Relaxed structures: Fm-3m Ag(100) on Pm-3m CoAl(100)

1 cell of Ag(100) on 1 of CoAl(100), with [01-1] along [010]; the film is strained by −2.4% and −2.4% in the plane and +3.3% along its normal. The learned potential PET-MAD placed the film on the substrate, for up to three pairs of terminations. DFT then relaxed up to 6 Å on each side of the interface, with the rest of the substrate held and the rest of the film rigid, and the same atoms of each slab alone.

The interface (6 Ag, 5 Al and 5 Co atoms), relaxed in r2SCAN+rVV10:
16
Lattice="2.8165 0 0 0 2.8165 0 0 0 38.4" pbc="T T F"
Al 1.407 1.409 6.803
Co 2.816 2.816 8.127
Al 1.408 1.408 9.581
Co 0.001 0 10.972
Al 1.408 1.408 12.374
Co 0 0 13.782
Al 1.408 1.408 15.195
Co 0 0 16.584
Al 1.408 1.408 18.026
Co 0 0 19.353
Ag 1.409 1.409 21.154
Ag 0.001 0.001 23.217
Ag 1.41 1.409 25.304
Ag 0.002 0.001 27.402
Ag 1.406 1.405 29.515
Ag 2.813 2.814 31.596

The strained slab of Fm-3m Ag(100) alone (6 Ag atoms), relaxed in r2SCAN+rVV10:
6
Lattice="2.8165 0 0 0 2.8165 0 0 0 24" pbc="T T F"
Ag 1.41 1.409 6.803
Ag 0.002 0.001 8.851
Ag 1.411 1.409 10.939
Ag 0.003 0.001 13.054
Ag 1.407 1.405 15.168
Ag 2.814 2.814 17.248

The interface (6 Ag, 5 Al and 5 Co atoms), relaxed in r2SCAN+rVV10:
16
Lattice="2.8165 0 0 0 2.8165 0 0 0 38.4" pbc="T T F"
Co 2.816 0.001 6.716
Al 1.408 1.41 7.977
Co 0 0 9.426
Al 1.408 1.409 10.811
Co 0 0 12.211
Al 1.408 1.408 13.619
Co 0.001 2.816 15.027
Al 1.41 1.406 16.435
Co 0.002 2.814 17.874
Al 1.411 1.405 19.279
Ag 0.006 2.81 21.213
Ag 1.419 1.398 23.33
Ag 0.012 2.803 25.414
Ag 1.423 1.396 27.515
Ag 0.01 2.799 29.63
Ag 1.417 1.392 31.71

The slab of Pm-3m CoAl(100) alone (5 Al and 5 Co atoms), relaxed in r2SCAN+rVV10:
10
Lattice="2.8165 0 0 0 2.8165 0 0 0 25.6" pbc="T T F"
Co 2.816 0.001 6.563
Al 1.408 1.41 7.825
Co 0 0 9.274
Al 1.408 1.409 10.658
Co 0 0 12.058
Al 1.408 1.408 13.466
Co 0 0 14.877
Al 1.408 1.408 16.299
Co 0 0 17.796
Al 1.408 1.408 19.149
